Relaxed structures: R-3m Bi2Te3(0001) on I-42d CuBS2(101)

6 cells of Bi2Te3(0001) on 4 of CuBS2(101), with [1-210] along [1-3-1]; the film is strained by +4.2% and −2.0% in the plane and −1.2% along its normal. The learned potential PET-MAD placed the film on the substrate, for up to three pairs of terminations. DFT then relaxed up to 6 Å on each side of the interface, with the rest of the substrate held and the rest of the film rigid, and the same atoms of each slab alone.

The interface (40 B, 36 Bi, 40 Cu, 80 S and 54 Te atoms), relaxed in r2SCAN+rVV10:
250
Lattice="7.4615 5.1469 0 -4.9743 10.2938 0 0 0 64.8" pbc="T T F"
S 1.211 3.147 6.724
S -1.276 8.294 6.724
S 3.699 8.294 6.724
S 1.211 13.441 6.724
S 0.979 6.211 7.354
S 5.953 6.211 7.354
S -1.509 11.358 7.354
S 3.466 11.358 7.354
B 0.268 4.503 7.541
B 5.242 4.503 7.541
B -2.219 9.65 7.541
B 2.755 9.65 7.541
B 2.464 2.561 8.029
B -0.024 7.708 8.029
B 4.951 7.708 8.029
B 2.464 12.855 8.029
S -1.321 4.152 8.371
S 3.653 4.152 8.371
S -3.808 9.299 8.371
S 1.166 9.299 8.371
Cu -0.063 0.728 9.099
Cu -2.55 5.875 9.099
Cu 2.424 5.875 9.099
Cu -0.063 11.022 9.099
S 1.515 2.241 9.687
S -0.972 7.388 9.687
S 4.003 7.388 9.687
S 1.515 12.535 9.687
Cu 0.007 3.855 10.181
Cu 4.981 3.855 10.181
Cu -2.48 9.002 10.181
Cu 2.494 9.002 10.181
S 1.241 5.572 10.994
S 6.215 5.572 10.994
S -1.246 10.719 10.994
S 3.728 10.719 10.994
B 2.484 1.873 11.313
B -0.003 7.02 11.313
B 4.971 7.02 11.313
B 2.484 12.167 11.313
S -1.506 3.468 11.848
S 3.468 3.468 11.848
S -3.994 8.615 11.848
S 0.981 8.615 11.848
B 2.487 5.055 12.393
B 0 10.202 12.393
B 4.974 10.202 12.393
B 2.487 15.349 12.393
S 1.244 1.368 12.707
S -1.244 6.515 12.707
S 3.731 6.515 12.707
S 1.244 11.662 12.707
Cu 0 3.083 13.481
Cu -2.487 8.229 13.481
Cu 2.487 8.229 13.481
Cu 0 13.376 13.481
S 1.507 4.67 14.026
S 6.481 4.67 14.026
S -0.981 9.817 14.026
S 3.994 9.817 14.026
Cu 0 6.257 14.57
Cu 4.974 6.257 14.57
Cu -2.487 11.404 14.57
Cu 2.487 11.404 14.57
S -1.244 2.824 15.345
S 3.731 2.824 15.345
S -3.731 7.971 15.345
S 1.244 7.971 15.345
B 2.487 4.284 15.659
B 0 9.431 15.659
B 4.974 9.431 15.659
B 2.487 14.578 15.659
S 0.981 0.725 16.203
S -1.507 5.872 16.203
S 3.468 5.872 16.203
S 0.981 11.018 16.203
B 0 2.312 16.748
B -2.487 7.459 16.748
B 2.487 7.459 16.748
B 0 12.606 16.748
S 1.244 3.772 17.062
S -1.244 8.919 17.062
S 3.731 8.919 17.062
S 1.244 14.066 17.062
Cu 0 5.486 17.836
Cu 4.974 5.486 17.836
Cu -2.487 10.633 17.836
Cu 2.487 10.633 17.836
S 1.507 7.074 18.381
S 6.481 7.074 18.381
S -0.981 12.22 18.381
S 3.994 12.22 18.381
Cu 2.487 3.514 18.925
Cu 0 8.661 18.925
Cu 4.974 8.661 18.925
Cu 2.487 13.808 18.925
S -1.244 5.228 19.7
S 3.731 5.228 19.7
S -3.731 10.375 19.7
S 1.244 10.375 19.7
B 0 1.541 20.014
B -2.487 6.688 20.014
B 2.487 6.688 20.014
B 0 11.835 20.014
S 0.981 3.128 20.558
S -1.506 8.275 20.558
S 3.468 8.275 20.558
S 0.981 13.422 20.558
B 0 4.716 21.103
B 4.974 4.716 21.103
B -2.487 9.863 21.103
B 2.487 9.863 21.103
S 1.244 6.176 21.417
S 6.218 6.176 21.417
S -1.244 11.323 21.417
S 3.731 11.323 21.417
Cu 2.487 2.743 22.191
Cu 0 7.89 22.191
Cu 4.974 7.89 22.191
Cu 2.487 13.037 22.191
S -0.977 4.323 22.747
S -3.473 9.492 22.73
S 1.5 9.475 22.734
S 3.988 4.332 22.756
Cu -0.04 0.758 23.316
Cu -2.506 5.881 23.276
Cu 2.433 5.886 23.326
Cu 0.002 11.055 23.275
S 1.238 2.478 24.037
S -1.266 7.616 24
S 3.709 7.625 24.006
S 1.242 12.777 24.027
B -2.467 9.079 24.343
B 0 3.928 24.39
B 4.983 3.927 24.391
B 2.483 9.065 24.367
S 3.475 10.64 24.905
S -1.48 10.658 24.9
S 0.931 5.519 24.979
S 5.913 5.529 24.958
B 2.448 1.935 25.444
B 2.478 12.258 25.424
B -0.13 7.128 25.471
B 4.87 7.141 25.451
S -3.732 8.582 25.718
S -1.271 3.417 25.796
S 3.716 3.403 25.805
S 1.199 8.555 25.767
Cu 0.186 0.198 26.265
Cu 2.666 5.322 26.308
Cu 0.245 10.505 26.276
Cu -2.372 5.282 26.394
S 1.8 1.446 27.144
S 4.126 6.794 27.138
S 1.853 11.845 27.144
S -0.914 6.758 27.157
Cu 0.081 2.736 27.387
Cu -0.064 12.811 27.417
Cu 2.237 7.773 27.571
Cu -2.591 8.098 27.577
Te 0.888 7.614 29.74
Te -3.562 9.15 29.733
Te 4.327 10.08 29.709
Te 0.839 3.365 29.823
Te -0.044 11.912 29.857
Te 4.836 5.737 29.975
Bi -2.045 7.216 31.47
Bi 1.82 9.833 31.46
Bi -2.516 11.502 31.467
Bi 2.216 5.601 31.571
Bi 5.862 8.155 31.554
Bi 1.251 14.057 31.639
Te 3.74 3.486 33.544
Te 3.246 7.867 33.535
Te -0.834 9.551 33.465
Te 3.105 12.111 33.544
Te -0.058 0.944 33.581
Te -0.379 5.257 33.567
Bi 1.205 3.24 35.575
Bi 4.936 5.814 35.575
Bi 0.791 7.529 35.575
Bi -3.355 9.245 35.575
Bi 4.521 10.103 35.575
Bi 0.376 11.818 35.575
Te -1.385 2.948 37.267
Te 2.346 5.521 37.267
Te -1.799 7.237 37.267
Te 1.931 9.81 37.267
Te -2.214 11.526 37.267
Te 1.517 14.099 37.267
Te 0.004 0.959 40.255
Te 3.735 3.532 40.255
Te -0.411 5.248 40.255
Te 3.32 7.822 40.255
Te -0.825 9.537 40.255
Te 2.906 12.111 40.255
Bi 1.142 3.244 41.949
Bi 4.873 5.817 41.949
Bi 0.728 7.533 41.949
Bi -3.417 9.249 41.949
Bi 4.459 10.107 41.949
Bi 0.313 11.822 41.949
Te 2.277 5.531 43.964
Te -1.868 7.246 43.964
Te 6.008 8.104 43.964
Te 1.862 9.82 43.964
Te -2.283 11.536 43.964
Te 1.448 14.109 43.964
Bi 0.1 0.953 45.98
Bi 3.83 3.526 45.98
Bi -0.315 5.242 45.98
Bi 3.416 7.815 45.98
Bi -0.729 9.531 45.98
Bi 3.001 12.104 45.98
Te 1.24 3.234 47.672
Te 4.971 5.807 47.672
Te 0.826 7.523 47.672
Te -3.319 9.238 47.672
Te 4.557 10.096 47.672
Te 0.411 11.812 47.672
Te 2.215 5.534 50.66
Te -1.931 7.25 50.66
Te 5.945 8.107 50.66
Te 1.8 9.823 50.66
Te -2.345 11.539 50.66
Te 1.386 14.112 50.66
Bi 0.037 0.956 52.353
Bi 3.768 3.53 52.353
Bi -0.378 5.245 52.353
Bi 3.353 7.819 52.353
Bi -0.792 9.535 52.353
Bi 2.939 12.108 52.353
Te 1.22 3.234 54.363
Te 4.951 5.807 54.363
Te 0.806 7.523 54.363
Te -3.339 9.238 54.363
Te 4.537 10.096 54.363
Te 0.391 11.812 54.363
Bi -1.336 2.943 56.411
Bi 2.395 5.517 56.411
Bi -1.75 7.232 56.411
Bi 1.98 9.806 56.411
Bi -2.165 11.522 56.411
Bi 1.566 14.095 56.411
Te 0.234 0.933 58.092
Te 3.964 3.506 58.092
Te -0.181 5.222 58.092
Te 3.55 7.795 58.092
Te -0.596 9.511 58.092
Te 3.135 12.084 58.092

The strained slab of R-3m Bi2Te3(0001) alone (36 Bi and 54 Te atoms), relaxed in r2SCAN+rVV10:
90
Lattice="7.4615 5.1469 0 -4.9743 10.2938 0 0 0 43.2" pbc="T T F"
Te 1.021 3.258 7.478
Te 4.752 5.831 7.478
Te 0.607 7.547 7.478
Te -3.538 9.262 7.478
Te 4.338 10.12 7.479
Te 0.192 11.836 7.478
Bi 2.175 5.539 9.159
Bi -1.971 7.254 9.159
Bi 5.906 8.112 9.159
Bi 1.76 9.828 9.159
Bi -2.386 11.543 9.159
Bi 1.346 14.117 9.159
Te 0.027 0.956 11.183
Te 3.758 3.53 11.183
Te -0.387 5.245 11.183
Te 3.344 7.819 11.183
Te -0.802 9.535 11.183
Te 2.929 12.108 11.183
Bi 1.217 3.24 13.208
Bi 4.948 5.813 13.208
Bi 0.803 7.529 13.208
Bi -3.342 9.244 13.208
Bi 4.534 10.102 13.208
Bi 0.388 11.818 13.208
Te -1.373 2.947 14.9
Te 2.358 5.521 14.9
Te -1.787 7.236 14.9
Te 1.944 9.81 14.9
Te -2.202 11.525 14.9
Te 1.529 14.099 14.9
Te 0.016 0.958 17.888
Te 3.747 3.532 17.888
Te -0.399 5.247 17.888
Te 3.332 7.821 17.888
Te -0.813 9.536 17.888
Te 2.918 12.11 17.888
Bi 1.155 3.243 19.582
Bi 4.885 5.817 19.582
Bi 0.74 7.532 19.582
Bi -3.405 9.248 19.582
Bi 4.471 10.106 19.582
Bi 0.325 11.821 19.582
Te 2.289 5.53 21.597
Te -1.856 7.246 21.597
Te 6.02 8.104 21.597
Te 1.875 9.819 21.597
Te -2.271 11.535 21.597
Te 1.46 14.108 21.597
Bi 0.112 0.952 23.613
Bi 3.843 3.526 23.613
Bi -0.303 5.241 23.613
Bi 3.428 7.815 23.613
Bi -0.717 9.53 23.613
Bi 3.014 12.104 23.613
Te 1.253 3.233 25.305
Te 4.983 5.806 25.305
Te 0.838 7.522 25.305
Te -3.307 9.238 25.305
Te 4.569 10.095 25.305
Te 0.424 11.811 25.305
Te 2.227 5.533 28.293
Te -1.919 7.249 28.293
Te 5.957 8.107 28.293
Te 1.812 9.822 28.293
Te -2.333 11.538 28.293
Te 1.398 14.111 28.293
Bi 0.049 0.956 29.986
Bi 3.78 3.529 29.986
Bi -0.365 5.245 29.986
Bi 3.365 7.818 29.986
Bi -0.78 9.534 29.986
Bi 2.951 12.107 29.986
Te 1.233 3.233 31.996
Te 4.963 5.806 31.996
Te 0.818 7.522 31.996
Te -3.327 9.238 31.996
Te 4.549 10.095 31.996
Te 0.404 11.811 31.996
Bi -1.324 2.943 34.044
Bi 2.407 5.516 34.044
Bi -1.738 7.232 34.044
Bi 1.993 9.805 34.044
Bi -2.153 11.521 34.044
Bi 1.578 14.094 34.044
Te 0.246 0.932 35.725
Te 3.976 3.505 35.725
Te -0.169 5.221 35.725
Te 3.562 7.795 35.725
Te -0.583 9.51 35.725
Te 3.147 12.084 35.725

The interface (40 B, 36 Bi, 40 Cu, 80 S and 54 Te atoms), relaxed in r2SCAN+rVV10:
250
Lattice="7.4615 5.1469 0 -4.9743 10.2938 0 0 0 67.2" pbc="T T F"
S -0.648 5.088 7.648
S 4.327 5.088 7.648
S -3.135 10.235 7.648
S 1.84 10.235 7.648
Cu 2.574 3.954 7.799
Cu 0.087 9.101 7.799
Cu 5.061 9.101 7.799
Cu 2.574 14.247 7.799
Cu 0.241 1.209 8.62
Cu -2.246 6.356 8.62
Cu 2.728 6.356 8.62
Cu 0.241 11.503 8.62
S 1.191 3.138 9.169
S -1.296 8.284 9.169
S 3.678 8.284 9.169
S 1.191 13.431 9.169
B -0.045 4.648 9.414
B 4.929 4.648 9.414
B -2.533 9.795 9.414
B 2.442 9.795 9.414
S 0.982 6.222 9.986
S 5.957 6.222 9.986
S -1.505 11.369 9.986
S 3.47 11.369 9.986
B 2.497 2.661 10.546
B 0.01 7.808 10.546
B 4.984 7.808 10.546
B 2.497 12.955 10.546
S -1.253 4.126 10.857
S 3.721 4.126 10.857
S -3.74 9.273 10.857
S 1.234 9.273 10.857
Cu -0.012 0.695 11.628
Cu -2.5 5.842 11.628
Cu 2.475 5.842 11.628
Cu -0.012 10.989 11.628
S 1.515 2.265 12.172
S -0.973 7.412 12.172
S 4.002 7.412 12.172
S 1.515 12.559 12.172
Cu 0 3.853 12.716
Cu 4.974 3.853 12.716
Cu -2.487 9 12.716
Cu 2.487 9 12.716
S 1.244 5.567 13.491
S 6.218 5.567 13.491
S -1.244 10.714 13.491
S 3.731 10.714 13.491
B 2.487 1.881 13.805
B 0 7.027 13.805
B 4.974 7.027 13.805
B 2.487 12.174 13.805
S -1.506 3.468 14.349
S 3.468 3.468 14.349
S -3.994 8.615 14.349
S 0.981 8.615 14.349
B 2.487 5.055 14.893
B 0 10.202 14.893
B 4.974 10.202 14.893
B 2.487 15.349 14.893
S 1.244 1.368 15.208
S -1.244 6.515 15.208
S 3.731 6.515 15.208
S 1.244 11.662 15.208
Cu 0 3.083 15.982
Cu -2.487 8.229 15.982
Cu 2.487 8.229 15.982
Cu 0 13.376 15.982
S 1.507 4.67 16.526
S 6.481 4.67 16.526
S -0.981 9.817 16.526
S 3.994 9.817 16.526
Cu 0 6.257 17.071
Cu 4.974 6.257 17.071
Cu -2.487 11.404 17.071
Cu 2.487 11.404 17.071
S -1.244 2.824 17.845
S 3.731 2.824 17.845
S -3.731 7.971 17.845
S 1.244 7.971 17.845
B 2.487 4.284 18.16
B 0 9.431 18.16
B 4.974 9.431 18.16
B 2.487 14.578 18.16
S 0.981 0.725 18.704
S -1.507 5.872 18.704
S 3.468 5.872 18.704
S 0.981 11.018 18.704
B 0 2.312 19.248
B -2.487 7.459 19.248
B 2.487 7.459 19.248
B 0 12.606 19.248
S 1.244 3.772 19.563
S -1.244 8.919 19.563
S 3.731 8.919 19.563
S 1.244 14.066 19.563
Cu 0 5.486 20.337
Cu 4.974 5.486 20.337
Cu -2.487 10.633 20.337
Cu 2.487 10.633 20.337
S 1.507 7.074 20.881
S 6.481 7.074 20.881
S -0.981 12.22 20.881
S 3.994 12.22 20.881
Cu 2.487 3.514 21.426
Cu 0 8.661 21.426
Cu 4.974 8.661 21.426
Cu 2.487 13.808 21.426
S -1.244 5.228 22.2
S 3.731 5.228 22.2
S -3.731 10.375 22.2
S 1.244 10.375 22.2
B 0 1.541 22.515
B -2.487 6.688 22.515
B 2.487 6.688 22.515
B 0 11.835 22.515
S 0.981 3.128 23.059
S -1.506 8.275 23.059
S 3.468 8.275 23.059
S 0.981 13.422 23.059
B -0.01 4.721 23.597
B 4.962 4.721 23.603
B -2.496 9.87 23.596
B 2.477 9.869 23.601
S 1.24 6.167 23.921
S 6.212 6.17 23.926
S -1.251 11.323 23.919
S 3.725 11.319 23.922
Cu -0.002 7.881 24.721
Cu 4.957 7.88 24.743
Cu 2.473 13.029 24.738
Cu 2.465 2.733 24.75
S -0.981 4.348 25.213
S 3.988 4.35 25.225
S -3.467 9.498 25.209
S 1.498 9.5 25.219
Cu -0.07 0.715 25.827
Cu -2.55 5.87 25.816
Cu 2.401 5.857 25.83
Cu -0.059 11.027 25.812
S 1.149 2.439 26.541
S -1.312 7.588 26.509
S 3.622 7.585 26.516
S 1.161 12.747 26.529
B -2.494 9.168 26.847
B -0.034 4.029 26.875
B 4.945 4.032 26.882
B 2.452 9.175 26.875
B 2.75 2.082 27.344
B 5.212 7.239 27.334
B 2.756 12.386 27.336
B 0.255 7.231 27.373
S -1.506 10.669 27.528
S 3.458 10.676 27.534
S 0.964 5.519 27.567
S 5.937 5.537 27.557
S -1.333 3.467 28.132
S -3.737 8.577 28.145
S 3.695 3.424 28.174
S 1.21 8.578 28.188
Te 3.524 5.486 31.317
Te -0.661 7.158 31.29
Te 3.118 9.746 31.319
Te -1.051 11.455 31.343
Te -0.144 2.851 31.378
Te 2.616 14.044 31.4
Bi 0.943 5.178 33.003
Bi -3.221 6.87 33.008
Bi 4.677 7.738 33.02
Bi 0.521 9.44 32.988
Bi 0.079 13.746 33.036
Bi -3.605 11.162 33.077
Te -1.617 4.88 35.034
Te 6.244 5.73 35.048
Te 2.127 7.451 35.034
Te 1.677 11.723 35.025
Te 2.485 3.161 35.051
Te -2.011 9.14 35.053
Bi -0.021 2.864 37.068
Bi 3.71 5.438 37.068
Bi -0.435 7.153 37.068
Bi 3.296 9.727 37.068
Bi -0.85 11.442 37.068
Bi 2.881 14.016 37.068
Te 1.12 5.145 38.759
Te -3.025 6.861 38.759
Te 4.851 7.719 38.759
Te 0.706 9.434 38.759
Te -3.44 11.15 38.759
Te 0.291 13.723 38.759
Te 2.509 3.156 41.748
Te -1.637 4.872 41.748
Te 6.24 5.73 41.748
Te 2.094 7.446 41.748
Te -2.051 9.161 41.748
Te 1.68 11.735 41.748
Bi -0.083 2.868 43.441
Bi 3.647 5.441 43.441
Bi -0.498 7.157 43.441
Bi 3.233 9.73 43.441
Bi -0.913 11.446 43.441
Bi 2.818 14.02 43.441
Te 1.051 5.155 45.457
Te -3.094 6.87 45.457
Te 4.782 7.728 45.457
Te 0.637 9.444 45.457
Te -3.509 11.159 45.457
Te 0.222 13.733 45.457
Bi 2.605 3.15 47.472
Bi -1.541 4.866 47.472
Bi 6.335 5.724 47.472
Bi 2.19 7.439 47.472
Bi -1.955 9.155 47.472
Bi 1.776 11.728 47.472
Te 0.015 2.858 49.164
Te 3.745 5.431 49.164
Te -0.4 7.147 49.164
Te 3.331 9.72 49.164
Te -0.814 11.436 49.164
Te 2.916 14.009 49.164
Te 0.989 5.158 52.152
Te -3.156 6.874 52.152
Te 4.72 7.731 52.152
Te 0.574 9.447 52.152
Te -3.571 11.163 52.152
Te 0.16 13.736 52.152
Bi 2.542 3.154 53.846
Bi -1.603 4.87 53.846
Bi 6.273 5.727 53.846
Bi 2.127 7.443 53.846
Bi -2.018 9.159 53.846
Bi 1.713 11.732 53.846
Te -0.005 2.858 55.855
Te 3.725 5.431 55.855
Te -0.42 7.147 55.855
Te 3.311 9.72 55.855
Te -0.834 11.436 55.855
Te 2.896 14.009 55.855
Bi 1.169 5.141 57.903
Bi -2.976 6.856 57.903
Bi 4.9 7.714 57.903
Bi 0.755 9.43 57.903
Bi -3.391 11.146 57.903
Bi 0.34 13.719 57.903
Te 2.738 3.13 59.584
Te -1.407 4.846 59.584
Te 6.469 5.704 59.584
Te 2.324 7.419 59.584
Te -1.821 9.135 59.584
Te 1.909 11.708 59.584
